Relaxed surfaces of Ta3W2SiB2 (I4cm)

Miller indices refer to the conventional cell with roughly a = 6.1 Å, c = 11.3 Å. A slab's termination, or an adsorbate's site, needn't be the most stable one. Unless it was free, the lattice is the bulk crystal's, which may come from another functional.

A (001) slab (8 B, 4 Si, 12 Ta and 8 W atoms), relaxed in r2SCAN with the first 16 atoms held:
32
Lattice="6.1499 0 0 0 6.1499 0 0 0 24.9332" pbc="T T F"
W 2.072 1.003 10.628
W 5.147 2.072 10.628
W 1.003 4.078 10.628
W 4.078 5.147 10.628
Si 0 0 11.841
Si 3.075 3.075 11.841
Ta 4.096 1.021 13.092
Ta 1.021 2.054 13.092
Ta 5.129 4.096 13.092
Ta 2.054 5.129 13.092
Ta 0 0 14.726
B 2.338 0.737 14.707
B 5.413 2.338 14.707
Ta 3.075 3.075 14.726
B 0.737 3.812 14.707
B 3.812 5.413 14.707
Ta 2.027 1.048 7.479
Ta 5.102 2.027 7.479
Ta 1.048 4.123 7.479
Ta 4.123 5.102 7.479
B 3.784 0.709 9.024
B 0.709 2.366 9.024
B 5.441 3.784 9.024
B 2.366 5.441 9.024
Ta 0 0 9.07
Ta 3.075 3.075 9.07
W 4.154 1.079 16.223
W 1.079 1.996 16.223
W 5.071 4.154 16.223
W 1.996 5.071 16.223
Si 0 0 17.453
Si 3.075 3.075 17.453

A (001) slab (16 B, 8 Si, 24 Ta and 16 W atoms), relaxed in r2SCAN with the first 20 atoms held:
64
Lattice="8.6973 0 0 0 8.6973 0 0 0 26.1839" pbc="T T F"
W 2.174 0.755 11.878
W 5.104 2.174 11.878
W 7.942 2.174 11.878
W 2.174 3.593 11.878
W 6.523 5.104 11.878
W 0.755 6.523 11.878
W 3.593 6.523 11.878
W 6.523 7.942 11.878
Si 0 0 13.092
Si 4.349 0 13.092
Si 0 4.349 13.092
Si 4.349 4.349 13.092
Ta 6.523 0.73 14.343
Ta 0.73 2.174 14.343
Ta 3.618 2.174 14.343
Ta 6.523 3.618 14.343
Ta 2.174 5.079 14.343
Ta 5.079 6.523 14.343
Ta 7.967 6.523 14.343
Ta 2.174 7.967 14.343
Si 0 0 7.535
Si 4.349 0 7.535
Ta 2.174 0.671 8.695
Ta 5.013 2.195 8.727
Ta 8.033 2.195 8.727
Ta 0.664 6.503 8.727
Ta 3.684 6.503 8.727
Ta 6.523 8.026 8.695
Ta 2.174 3.698 8.774
Ta 6.523 4.999 8.774
B 6.523 1.182 10.246
B 2.174 7.516 10.246
Ta 0 0 10.338
Ta 4.349 0 10.338
B 1.181 2.189 10.275
B 3.168 2.189 10.275
B 6.523 3.194 10.307
Ta 0 4.349 10.337
Ta 4.349 4.349 10.337
B 2.174 5.503 10.307
B 5.529 6.509 10.275
B 7.517 6.509 10.275
Ta 0 0 16.014
Ta 4.349 0 16.014
B 2.174 1.144 15.986
B 5.495 2.165 15.979
B 7.551 2.165 15.979
B 2.174 3.18 16.013
Ta 0 4.349 15.951
Ta 4.349 4.349 15.951
B 6.523 5.518 16.013
B 1.146 6.532 15.979
B 3.203 6.532 15.979
B 6.523 7.553 15.986
W 6.523 0.717 17.388
W 0.661 2.217 17.429
W 3.687 2.217 17.429
W 5.01 6.48 17.429
W 8.036 6.48 17.429
W 2.174 7.981 17.388
W 6.523 3.651 17.507
W 2.174 5.046 17.507
Si 0 4.349 18.681
Si 4.349 4.349 18.681

A (112) slab (12 B, 6 Si, 18 Ta and 12 W atoms), relaxed in r2SCAN with the first 16 atoms held:
48
Lattice="7.1234 0 0 0 8.6973 0 0 0 24.5772" pbc="T T F"
W 0.789 6.523 10.894
Si 2.212 0 11.037
Si 2.212 4.349 11.037
B 5.809 5.481 11.064
B 5.809 7.565 11.064
Ta 3.648 6.523 11.222
B 5.173 2.174 11.89
W 7.047 0.755 12.018
W 7.047 3.593 12.018
Ta 2.756 2.174 12.379
Ta 4.496 0 12.798
Ta 4.496 4.349 12.798
W 6.18 6.523 13.142
Ta 1.875 5.079 13.523
Ta 1.875 7.967 13.523
B 3.791 6.523 13.683
Si 4.887 0.058 7.573
Si 4.887 4.291 7.573
B 1.406 1.285 7.758
W 3.444 2.174 7.796
B 1.406 3.063 7.758
Ta 6.348 2.174 7.9
B 0.882 6.523 8.536
W 2.594 5.024 8.624
W 2.594 8.022 8.624
Ta 5.261 6.523 8.923
Ta 0.015 4.402 9.213
Ta 0.015 8.644 9.213
W 1.659 2.174 9.863
Ta 4.54 0.735 10.105
Ta 4.54 3.614 10.105
B 6.457 2.174 10.237
W 5.268 2.174 14.306
B 3.146 1.094 14.535
B 3.146 3.255 14.535
Si 6.707 4.352 14.484
Si 6.707 8.694 14.484
Ta 1.011 2.174 14.635
W 4.408 5.058 15.383
B 2.565 6.523 15.41
W 4.408 7.988 15.383
Ta 0.005 6.523 15.813
Ta 1.862 4.362 16.303
Ta 1.862 8.684 16.303
W 3.591 2.174 16.498
Ta 6.287 0.863 16.829
Ta 6.287 3.485 16.829
B 1.218 2.174 17.021

A (110) slab (24 B, 12 Si, 36 Ta and 24 W atoms), relaxed in r2SCAN with the first 36 atoms held:
96
Lattice="8.6973 0 0 0 11.2839 0 0 0 27.971" pbc="T T F"
Ta 2.174 1.599 11.824
W 6.523 4.063 11.799
Ta 6.523 7.241 11.824
W 2.174 9.705 11.799
Si 0 2.849 12.554
Si 4.349 2.849 12.554
Ta 0 5.607 12.554
Ta 4.349 5.607 12.554
Si 0 8.491 12.554
Si 4.349 8.491 12.554
Ta 0 11.249 12.554
Ta 4.349 11.249 12.554
Ta 6.523 1.599 13.284
W 2.174 4.063 13.309
Ta 2.174 7.241 13.284
W 6.523 9.705 13.309
B 6.523 5.625 13.686
B 2.174 11.267 13.686
Ta 0.73 1.599 14.728
Ta 3.618 1.599 14.728
W 5.104 4.063 14.728
W 7.942 4.063 14.728
B 1.132 5.625 14.728
B 3.217 5.625 14.728
Ta 5.079 7.241 14.728
Ta 7.967 7.241 14.728
W 0.755 9.705 14.728
W 3.593 9.705 14.728
B 5.481 11.267 14.728
B 7.565 11.267 14.728
B 6.523 5.625 15.771
B 2.174 11.267 15.771
W 2.174 4.063 16.147
W 6.523 9.705 16.147
Ta 6.523 1.599 16.172
Ta 2.174 7.241 16.172
Ta 6.523 1.43 7.673
W 6.523 9.824 7.827
Si 4.384 2.834 8.08
Si 8.662 2.834 8.08
Si 0.017 8.517 8.084
Si 4.332 8.517 8.084
Ta 0.129 11.257 8.146
Ta 4.22 11.257 8.146
Ta 0.022 5.557 8.275
Ta 4.326 5.557 8.275
Ta 2.174 1.713 9.044
Ta 6.523 7.224 8.961
W 6.523 3.997 9.057
W 2.174 9.634 9.101
B 6.523 0.007 9.448
B 2.174 5.612 9.532
Ta 5.06 1.588 10.362
Ta 7.986 1.588 10.362
W 0.727 4.071 10.369
W 3.622 4.071 10.369
B 5.453 5.627 10.358
B 7.593 5.627 10.358
Ta 0.713 7.234 10.351
Ta 3.635 7.234 10.351
W 5.092 9.714 10.37
W 7.954 9.714 10.37
B 1.113 11.282 10.355
B 3.235 11.282 10.355
B 2.174 5.634 11.409
B 6.523 11.279 11.386
Si 0.023 2.809 16.927
Si 4.325 2.809 16.927
Ta 4.357 5.609 16.895
Ta 8.689 5.609 16.895
Si 0.025 8.484 16.907
Si 4.324 8.484 16.907
Ta 0.013 11.261 16.893
Ta 4.335 11.261 16.893
W 6.523 4.048 17.625
Ta 6.523 7.262 17.591
W 2.174 9.663 17.826
Ta 2.174 1.661 17.936
B 2.174 5.638 17.948
B 6.523 11.265 17.958
W 0.681 4.172 18.993
W 3.667 4.172 18.993
W 5.058 9.752 18.971
W 7.988 9.752 18.971
Ta 5.052 1.503 19.111
Ta 7.994 1.503 19.111
Ta 0.669 7.133 19.092
Ta 3.68 7.133 19.092
B 1.145 11.198 19.072
B 3.203 11.198 19.072
B 5.554 5.638 19.211
B 7.492 5.638 19.211
B 2.174 5.568 19.788
B 6.523 11.172 19.806
W 6.523 3.733 20.058
Ta 6.523 7.663 20.184

A (213) slab (20 B, 10 Si, 30 Ta and 20 W atoms), relaxed in r2SCAN with the first 27 atoms held:
80
Lattice="7.1234 0 0 2.6548 13.493 0 0 0 25.408" pbc="T T F"
Ta 7.151 12.608 10.78
Ta 2.756 1.325 10.93
W 7.047 2.789 10.944
Ta 3.648 5.824 10.922
B 5.809 6.873 11.035
B 6.445 10.28 11.081
Si 2.212 7.974 11.298
Ta 4.53 11.717 11.294
Ta 4.496 3.32 11.89
W 7.047 8.454 12.439
Si 9.335 12.179 12.408
B 5.173 9.859 12.678
B 5.809 13.266 12.723
W 5.258 0.824 12.825
Ta 1.875 3.841 12.777
W 6.18 5.334 12.778
Ta 4.496 7.525 13
Ta 0.993 0.741 13.142
Ta 2.756 9.734 13.15
W 7.047 11.198 13.164
B 3.154 1.789 13.255
B 3.791 5.196 13.301
Si 6.68 2.89 13.518
Ta 1.875 6.633 13.515
Ta 4.496 11.729 14.11
Si 6.68 7.095 14.628
W 4.392 3.37 14.659
Ta 0.023 0.002 7.548
Si 4.89 8.89 7.965
W 2.597 5.245 8.317
B 7.894 6.502 8.346
Ta 4.553 0.487 8.409
B 8.5 10.031 8.418
Ta 7.19 4.222 8.484
W 1.694 1.996 8.554
W 3.429 10.891 8.649
B 8.466 11.872 8.629
Ta 5.329 6.375 8.701
B 6.459 1.881 8.761
W 2.581 7.974 8.785
Ta 6.33 10.915 8.806
Si 4.842 13.011 8.906
Ta 4.531 3.313 9.103
Ta 7.134 8.4 9.535
W 7.068 0.043 10.2
Si 2.201 3.77 10.225
B 5.181 1.451 10.461
B 5.832 4.846 10.457
W 7.898 5.915 10.638
Ta 4.534 8.922 10.582
W 8.801 10.414 10.65
B 2.521 4.805 14.881
W 3.566 0.256 15.018
B 3.16 8.165 14.961
W 5.266 9.234 15.031
Ta 8.985 12.276 15.005
Ta 1.84 2.435 15.205
Ta 7.227 4.663 15.303
Ta 8.128 9.158 15.336
W 4.41 6.124 15.368
B 1.12 0.111 15.506
B 3.135 10.225 15.502
Si 6.695 11.288 15.717
Ta 6.343 1.609 15.978
Ta 1.854 6.665 16.438
W 4.402 11.763 16.788
Si 3.992 2.074 17.042
W 2.618 4.194 17.069
B 9.708 13.154 17.114
B 7.693 3.211 17.238
Ta 6.354 7.087 17.226
W 3.619 8.679 17.172
W 1.718 1.063 17.414
Ta 5.503 4.179 17.406
Ta 8.971 10.839 17.479
Ta 7.17 13.063 17.462
B 7.641 4.987 17.583
B 8.219 8.594 17.662
Ta 6.282 9.879 17.771
Si 3.98 6.221 17.97

A (211) slab (16 B, 8 Si, 24 Ta and 16 W atoms), relaxed in r2SCAN with the first 25 atoms held:
64
Lattice="7.1234 0 0 -0.8409 11.2107 0 0 0 25.2637" pbc="T T F"
Ta 0.102 5.139 10.628
Si 1.371 11.095 10.775
Ta 1.875 2.459 11.066
Ta 3.689 9.928 11.076
W 2.603 6.946 11.388
Ta 4.496 1.508 11.458
Ta 5.462 7.248 11.515
W 4.392 4.256 11.795
W 7.047 0.496 11.852
Si 6.68 3.059 12.111
W 0.871 9.017 12.26
B 0.5 6.698 12.415
B 5.605 9.516 12.47
Ta 1.842 4.682 12.794
B 4.332 11.038 13.11
B 3.154 2.645 13.165
Ta 2.756 0.278 13.3
Si 4.026 6.234 13.447
Ta 6.344 5.067 13.749
Ta 3.689 8.808 13.738
W 5.258 2.084 14.06
Ta 6.31 7.857 14.13
Ta 0.993 2.386 14.187
W 1.737 6.845 14.524
W 6.206 10.606 14.468
Ta 4.579 3.225 7.569
B -0.17 9.651 7.942
Si 6.75 4.863 8.006
Ta 4.708 10.077 8.013
B 5.813 1.08 8.064
Ta 1.875 3.45 8.461
Ta 6.415 7.43 8.484
Ta 1.868 6.315 8.716
W 0.741 0.54 8.8
Ta 3.641 0.958 8.852
Si 3.983 7.884 9.248
W 1.672 9.148 9.151
W 4.465 5.328 9.284
W 6.157 2.696 9.577
B 5.779 0.354 9.79
B 3.811 3.148 9.788
Ta 6.286 9.547 10.194
B 2.492 4.697 10.413
B 0.539 7.502 10.465
Si 1.382 9.416 14.806
W 3.511 4.147 14.919
B 3.094 1.837 15.104
B 1.161 4.632 15.153
Ta 3.649 11.035 15.389
B -0.147 6.228 15.828
B 4.949 9.014 15.754
Ta 4.609 6.607 16.1
Ta 6.276 4.046 16.347
Si 6.753 1.489 16.379
Ta 1.909 0.121 16.514
W -0.069 8.381 16.623
Ta 1.811 3.037 16.85
W 1.896 5.937 16.903
Ta 2.842 8.792 16.907
W 4.318 1.948 16.988
W 5.221 10.52 17.404
Si 3.935 4.443 17.514
B 5.042 8.389 17.472
B 3.085 11.028 17.672

A (102) slab (20 B, 10 Si, 30 Ta and 20 W atoms), relaxed in r2SCAN with the first 24 atoms held:
80
Lattice="6.1499 0 0 0 16.6917 0 0 0 24.2133" pbc="T T F"
B 5.413 5.548 10.527
W 5.147 7.887 10.502
B 0.737 13.894 10.527
W 1.003 16.233 10.502
Ta 2.054 1.981 11.607
B 2.338 4.368 11.609
Ta 4.096 10.327 11.607
B 3.812 12.714 11.609
W 1.003 6.408 11.858
W 5.147 14.754 11.858
Ta 0 3.838 12.121
Si 3.075 7.968 12.074
Ta 0 12.184 12.121
Si 3.075 16.314 12.074
Ta 5.129 1.22 12.306
Ta 1.021 9.566 12.306
B 3.812 3.282 12.606
W 4.078 5.621 12.581
B 2.338 11.628 12.606
W 2.072 13.967 12.581
B 0.737 2.103 13.688
Ta 5.129 8.061 13.686
B 5.413 10.448 13.688
Ta 1.021 16.407 13.686
B 3.842 0.457 7.603
Ta 1.869 6.486 7.588
B 2.307 8.803 7.603
Ta 4.281 14.832 7.588
Si 3.035 4.149 7.771
Si 3.115 12.495 7.771
Ta 0.079 0.047 7.911
W 4.919 2.435 7.902
Ta 6.071 8.393 7.911
W 1.231 10.781 7.902
Ta 5.081 5.813 8.169
B 3.698 7.836 8.228
Ta 1.069 14.159 8.169
B 2.452 16.181 8.228
W 2.24 1.784 8.572
W 3.91 10.13 8.572
Ta 1.016 4.257 9.5
B 0.67 6.635 9.543
Ta 5.134 12.603 9.5
B 5.48 14.981 9.543
W 4.167 0.274 9.863
W 1.983 8.62 9.863
Si 0.045 1.872 9.97
Ta 3.059 6.099 10.027
Si 6.104 10.217 9.97
Ta 3.091 14.445 10.027
Ta 4.097 3.453 10.211
Ta 2.052 11.799 10.211
W 2.056 4.184 13.966
W 4.094 12.53 13.966
Ta 3.088 1.577 14.204
Si 6.1 5.708 14.185
Ta 3.062 9.923 14.204
Si 0.05 14.054 14.185
Ta 1.999 7.309 14.323
Ta 4.151 15.655 14.323
B 5.476 0.994 14.643
B 0.674 9.34 14.643
W 5.149 3.355 14.691
W 1.001 11.701 14.691
Ta 3.981 5.808 15.712
Ta 2.169 14.154 15.712
W 1.05 1.821 15.929
W 5.1 10.167 15.929
B 3.707 8.17 15.964
B 2.443 16.515 15.964
Ta 6.102 7.66 16.334
Ta 0.048 16.006 16.334
Si 3.097 3.401 16.386
Ta 1.136 5.099 16.369
Si 3.053 11.747 16.386
Ta 5.014 13.445 16.369
W 4.256 1.132 16.501
W 1.894 9.478 16.501
B 2.311 7.188 16.621
B 3.839 15.534 16.621

A (101) slab (8 B, 4 Si, 12 Ta and 8 W atoms), relaxed in r2SCAN with the first 13 atoms held:
32
Lattice="6.1499 0 0 -3.075 6.4255 0 0 0 25.2759" pbc="T T F"
W 2.072 1.867 10.664
Ta 0 0.031 10.806
Ta 1.021 4.533 10.921
B -0.737 6.087 11.444
Ta 4.096 4.039 11.828
Si 0 2.452 12.126
W 4.078 0.906 12.426
B 2.338 5.321 12.85
W 1.003 0.395 13.364
Ta 0 4.985 13.506
Ta 2.054 3.062 13.621
B 3.812 4.616 14.144
Ta -1.021 2.567 14.528
B -0.54 1.74 7.648
Ta 3.127 1.592 8.09
W 0.821 3.354 8.279
Ta 1.974 6.062 8.314
B 0.798 1.047 8.613
Ta -0.967 5.522 9.107
Si 3.091 3.936 9.341
W -1.047 2.372 9.784
B 3.772 0.389 10.148
Si 3.048 1.004 14.851
W 2.062 5.881 15.113
B 0.782 3.834 15.507
W -0.978 5.329 16.022
Ta 3.094 3.51 16.285
Ta 0.971 1.584 16.367
B -0.682 3.152 16.811
Ta 4.201 1.001 17.133
W 0.995 4.49 17.589
Si 3.152 5.85 17.561

A (114) slab (20 B, 10 Si, 30 Ta and 20 W atoms), relaxed in r2SCAN with the first 26 atoms held:
80
Lattice="8.6973 0 0 4.3487 10.367 0 0 0 26.5075" pbc="T T F"
Ta 2.174 2.235 11.388
B 6.523 5.2 11.39
W 6.523 7.634 11.674
B 3.217 4.326 11.958
B 9.829 4.326 11.958
Ta 6.523 1.01 12.183
B 6.523 3.451 12.525
W 10.872 6.367 12.496
Ta 5.079 10.166 12.969
Ta 7.967 10.166 12.969
Si 4.349 7.661 13.103
Si 8.697 7.661 13.103
Ta 4.349 2.512 13.157
Ta 8.697 2.512 13.157
W 5.104 5.176 13.268
W 7.942 5.176 13.268
B 2.174 1.552 13.757
Ta 10.872 8.954 13.755
W 2.174 3.986 14.041
B 5.481 0.678 14.324
B 7.565 0.678 14.324
Ta 6.523 7.729 14.55
W 6.523 2.718 14.863
B 6.523 10.17 14.892
Ta 3.618 6.517 15.336
Ta 9.428 6.517 15.336
Ta 6.523 8.454 7.568
B 2.174 0.409 7.933
W 6.523 3.063 8.207
Si 4.4 4.524 8.22
Si 8.646 4.524 8.22
Ta 3.744 7.102 8.312
Ta 9.302 7.102 8.312
Ta 4.334 9.844 8.367
Ta 8.712 9.844 8.367
W 3.542 2.082 8.695
W 9.504 2.082 8.695
B 10.872 8.781 8.935
Ta 6.523 5.857 9.053
W 6.523 0.838 9.422
B 5.474 7.992 9.588
B 7.572 7.992 9.588
Ta 2.174 4.582 9.655
B 10.872 7.097 10.085
W 6.523 9.996 10.183
Ta 5.081 3.432 10.612
Ta 7.965 3.432 10.612
Si 4.346 0.909 10.752
Si 8.699 0.909 10.752
Ta 4.343 6.151 10.786
Ta 8.703 6.151 10.786
W 9.46 8.812 10.883
W 12.284 8.812 10.883
Si 4.376 4.016 15.474
Si 8.67 4.016 15.474
Ta 4.343 9.244 15.525
Ta 8.703 9.244 15.525
W 0.747 1.54 15.631
W 3.601 1.54 15.631
Ta 6.523 5.331 16.096
B 10.872 8.266 16.162
W 6.523 0.374 16.467
B 5.397 7.361 16.675
B 7.649 7.361 16.675
Ta 2.174 4.152 16.788
B 10.872 6.675 17.208
W 6.523 9.378 17.169
Ta 4.969 2.921 17.763
Ta 8.077 2.921 17.763
Si 4.352 0.341 17.911
Si 8.694 0.341 17.911
W 3.72 8.212 17.867
W 9.326 8.212 17.867
Ta 4.3 5.587 18.012
Ta 8.746 5.587 18.012
Ta 2.174 1.699 18.29
B 6.523 4.692 18.409
W 6.523 6.961 18.57
B 3.054 3.645 18.837
B 9.992 3.645 18.837

A (310) slab (24 B, 12 Si, 36 Ta and 24 W atoms), relaxed in r2SCAN:
96
Lattice="11.2422 0 0 -5.5792 9.76 0 0 0 25.6363" pbc="T T F"
B 9.601 1.079 7.615
Ta 0.107 4.746 7.704
Si 3.019 1.345 7.817
Ta -2.651 6.071 7.782
Si 5.95 6.4 7.804
W 1.52 7.29 7.804
Ta 4.583 4.021 7.913
Ta -3.824 8.746 7.878
W -0.954 9.016 7.927
B 2.405 5.204 8.028
Ta 7.435 0.471 8.22
B 6.805 2.676 8.241
Ta 4.588 8.663 8.291
W 0.437 1.424 8.388
W 8.99 3.103 8.377
B -0.557 6.828 8.416
B -2.198 7.782 9.393
Ta 5.112 1.7 9.498
Ta 2.36 3.328 9.482
W 3.969 6.082 9.536
W 6.702 4.467 9.564
B 7.436 2.224 9.905
Si -0.233 3.394 9.881
Ta 1.152 5.874 9.95
Si 2.553 8.273 9.868
B -5.121 9.486 9.898
Ta 9.56 0.989 9.973
W 2.719 0.211 10.217
Ta 6.828 7.238 10.19
W -0.062 8.35 10.246
B 4.502 3.938 10.343
Ta -1.626 5.601 10.261
B 2.894 4.864 11.298
Ta 7.345 0.393 11.53
W 0.543 1.486 11.505
Ta 4.6 8.524 11.514
W 8.956 3.147 11.555
Si 4.747 0.483 11.834
Ta 6.195 2.957 11.847
B -4.323 9.033 11.801
Si 7.576 5.35 11.852
B -0.082 6.573 11.939
Ta -2.216 7.834 11.866
Ta 3.417 2.683 12.121
W 5.008 5.442 12.128
Ta 0.619 4.285 12.165
W 2.215 7.074 12.176
B 9.527 1.001 12.371
B 7.916 1.936 13.265
W 2.772 0.216 13.509
Ta -1.634 5.592 13.471
Ta 6.829 7.226 13.515
W -0.005 8.361 13.46
B 0.701 6.119 13.697
Ta 0.026 0.014 13.789
Si 1.418 2.4 13.784
B 4.941 3.658 13.836
Ta 2.855 4.893 13.77
Si 4.259 7.289 13.803
Ta 5.65 1.392 14.123
W -1.18 2.505 14.081
W 7.216 4.137 14.131
Ta 2.891 9.5 14.107
B -2.26 7.854 14.339
B -3.861 8.791 15.294
Ta 3.429 2.688 15.446
Ta 0.623 4.296 15.375
W 5.029 5.393 15.419
W 2.233 7.018 15.39
B 10.016 0.728 15.732
Ta 7.889 1.959 15.663
B 5.73 3.19 15.738
Ta -0.519 6.844 15.687
Si -1.985 4.41 15.755
Si 0.869 9.251 15.769
W 1.085 1.203 16.072
Ta 5.135 8.209 16.138
W -1.736 9.392 16.1
B 2.801 4.882 16.243
Ta -3.329 6.629 16.154
W 7.215 4.014 17.249
B 1.157 5.833 17.22
Ta 5.777 1.451 17.345
W -1.235 2.513 17.26
B 10.721 0.404 17.395
Ta 2.915 9.616 17.416
B -1.722 7.598 17.608
W 3.255 6.574 17.71
Ta -3.83 8.902 17.724
Si 3.137 1.51 17.832
Ta 4.445 3.949 17.758
Si 5.865 6.217 17.819
W 0.528 7.865 17.832
Ta 1.539 3.64 17.854
Ta -0.98 5.376 17.933
B 7.947 2.039 18.022

A (100) slab (16 B, 8 Si, 24 Ta and 16 W atoms), relaxed in r2SCAN:
64
Lattice="6.1499 0 0 0 11.2839 0 0 0 26.1669" pbc="T T F"
Ta 3.957 3.99 7.556
Ta 2.193 9.632 7.556
W 2.179 1.646 7.703
W 3.971 7.288 7.703
B 3.62 0.041 7.939
B 2.53 5.683 7.939
Ta 6.143 0.034 8.331
Si 0 2.806 8.308
Ta 0.007 5.676 8.331
Si 0 8.448 8.308
B 3.844 5.639 9.266
B 2.306 11.281 9.266
W 4.108 1.562 9.542
Ta 2.044 4.048 9.535
W 2.042 7.204 9.542
Ta 4.106 9.69 9.535
W 1.002 1.567 10.502
Ta 5.154 4.04 10.477
W 5.148 7.209 10.502
Ta 0.996 9.682 10.477
B 5.443 0.021 10.796
B 0.707 5.663 10.796
Ta 3.075 0.029 11.564
Si 3.082 2.796 11.555
Ta 3.075 5.671 11.564
Si 3.068 8.438 11.555
B 0.729 0.01 12.244
B 5.421 5.652 12.244
W 5.148 1.581 12.557
Ta 1.019 4.041 12.566
W 1.002 7.223 12.557
Ta 5.131 9.683 12.566
W 2.073 1.581 13.61
Ta 4.094 4.041 13.601
W 4.077 7.223 13.61
Ta 2.056 9.683 13.601
B 3.804 0.01 13.923
B 2.346 5.652 13.923
Ta 0 0.029 14.603
Si 0.007 2.796 14.612
Ta 0 5.671 14.603
Si 6.143 8.438 14.612
B 2.368 0.021 15.371
B 3.782 5.663 15.371
W 4.077 1.567 15.665
Ta 2.079 4.04 15.69
W 2.073 7.209 15.665
Ta 4.071 9.682 15.69
W 1.033 1.562 16.625
Ta 5.119 4.048 16.632
W 5.117 7.204 16.625
Ta 1.031 9.69 16.632
B 0.769 5.639 16.9
B 5.381 11.281 16.9
Ta 3.068 0.034 17.836
Ta 3.082 5.676 17.836
Si 3.075 2.806 17.858
Si 3.075 8.448 17.858
B 0.545 0.041 18.228
B 5.605 5.683 18.228
W 5.253 1.646 18.464
W 0.896 7.288 18.464
Ta 0.882 3.99 18.611
Ta 5.268 9.632 18.611

A (103) slab (16 B, 8 Si, 24 Ta and 16 W atoms), relaxed in r2SCAN with the first 23 atoms held:
64
Lattice="6.1499 0 0 -3.075 10.8134 0 0 0 27.7853" pbc="T T F"
W -1.003 8.479 11.756
B 2.338 5.267 11.889
Ta 5.129 1.559 12.263
W 2.072 7.567 12.313
Si 3.075 9.968 12.268
B -0.737 3.902 12.724
Ta 2.054 0.678 12.802
Ta 3.075 3.283 13.124
W 4.078 5.855 13.36
B 0.737 2.644 13.493
W 1.003 4.944 13.918
Si 0 7.344 13.872
Ta 1.021 9.749 13.868
B 3.812 1.278 14.328
Ta -2.054 8.868 14.406
Ta 0 0.659 14.729
W 5.147 3.232 14.965
B 2.338 0.021 15.097
W 2.072 2.321 15.522
Si 3.075 4.721 15.477
Ta 2.054 7.126 15.472
B 2.338 9.469 15.933
Ta -1.021 6.245 16.011
Ta -1.916 9.35 7.608
B 0.76 0.808 8.036
Ta 1.045 8.637 8.08
Ta 3.12 0.337 8.282
B 2.431 10.575 8.486
W 1.828 2.71 8.721
Si -0.072 4.403 8.934
Ta -1.047 6.835 9.097
W 5.316 1.94 9.247
B -0.687 9.147 9.543
Ta 1.981 5.948 9.583
Ta 3.082 8.533 9.907
W 1.073 0.229 10.231
B 0.719 7.895 10.269
Si 3.122 1.764 10.634
Ta 4.094 4.185 10.631
W 1.014 10.198 10.731
B 3.781 6.51 11.092
Ta 1.03 3.273 11.181
Ta -0.007 5.903 11.505
Ta -0.01 8.861 16.344
W 4.09 0.628 16.609
B 3.778 8.245 16.741
Si 0.04 2.091 17.121
Ta 1.047 4.479 17.088
W -2.069 10.528 17.118
B 0.716 6.843 17.531
Ta 4.144 3.634 17.554
Ta 3.077 6.207 17.902
B -0.686 5.559 18.249
W 1.975 8.764 18.21
Ta 2.155 1.903 18.638
W -1.035 7.85 18.663
Si -0.099 10.237 18.826
Ta 4.991 1.079 19.151
B 2.421 4.18 19.353
Ta 0.02 3.606 19.59
W 1.044 6.121 19.653
B 3.814 3.096 19.796
W 4.234 5.409 20.09
Si 3.043 7.656 20.25

A (111) slab (24 B, 12 Si, 36 Ta and 24 W atoms), relaxed in r2SCAN with the first 39 atoms held:
96
Lattice="8.6973 0 0 -4.3487 12.0929 0 0 0 27.2838" pbc="T T F"
Si 0 2.606 11.45
Si 4.349 2.606 11.45
B 6.523 5.687 11.424
B 2.174 11.701 11.508
W 2.174 1.202 11.718
Ta 0.73 9.819 11.9
Ta 3.618 9.819 11.9
W 2.174 7.009 12.337
Ta 0 5.297 12.487
Ta 4.349 5.297 12.487
B -3.217 11.326 12.48
B -1.132 11.326 12.48
Ta 6.523 3.51 12.581
W 5.104 0.691 13.042
W 7.942 0.691 13.042
Ta -2.174 9.3 13.247
B 2.174 4.873 13.537
Si 0 7.87 13.479
Si 4.349 7.87 13.479
B 2.174 10.952 13.453
W -2.174 6.466 13.747
Ta 0.73 2.991 13.928
Ta 3.618 2.991 13.928
W 2.174 0.181 14.366
B -1.132 4.498 14.509
B 5.481 4.498 14.509
Ta 0 10.562 14.516
Ta 4.349 10.562 14.516
Ta 2.174 8.775 14.61
W 0.755 5.956 15.071
W 3.593 5.956 15.071
Ta 6.523 2.472 15.276
Si 0 1.042 15.508
Si 4.349 1.042 15.508
B 2.174 4.123 15.482
B -2.174 10.137 15.566
W 2.174 11.731 15.776
Ta -0.73 8.255 15.957
Ta 5.079 8.255 15.957
B 2.174 1.107 7.787
Ta -3.623 11.509 7.952
Ta -0.726 11.508 7.952
Ta 0.066 6.858 8.406
Ta 4.283 6.858 8.406
B 5.474 0.837 8.468
B 7.573 0.837 8.469
W -2.174 8.556 8.585
Ta 2.174 4.944 8.66
W 0.734 2.178 9.065
W 3.616 2.177 9.064
Si 0.117 9.409 9.24
Si 4.231 9.409 9.239
Ta 2.174 10.972 9.207
B -2.174 6.379 9.297
B 2.174 0.391 9.497
W 2.175 8.011 9.803
Ta -0.701 4.589 9.874
Ta 5.049 4.589 9.873
W 6.523 1.878 10.161
B 1.08 6.06 10.435
B 3.269 6.06 10.435
Ta -0.004 0.031 10.494
Ta 4.353 0.032 10.494
Ta -2.174 10.281 10.559
W -0.753 7.519 10.969
W 5.102 7.519 10.969
Ta 2.174 4.037 11.223
W 6.522 5.515 16.394
Ta -0.003 3.734 16.511
Ta 4.352 3.734 16.511
B 1.088 9.778 16.546
B 3.261 9.779 16.546
Ta 2.174 1.921 16.635
W -3.602 11.199 17.079
W -0.747 11.199 17.08
Ta 2.175 7.784 17.169
B 6.523 3.327 17.49
B -2.174 9.344 17.461
W 2.174 4.853 17.675
Si 0.108 6.379 17.753
Si 4.241 6.379 17.754
Ta 5.011 1.476 18.129
Ta 8.035 1.477 18.129
W 2.174 10.939 18.303
B 1.196 2.993 18.571
B 3.153 2.993 18.571
Ta -2.174 7.222 18.593
Ta 0.105 9.001 18.612
Ta 4.244 9.001 18.612
W -0.739 4.345 18.915
W 5.088 4.344 18.915
Ta 2.174 0.849 19.2
B 6.523 2.78 19.246
W -2.174 10.199 19.454
Si -0.002 11.476 19.625
Si 4.35 11.476 19.625
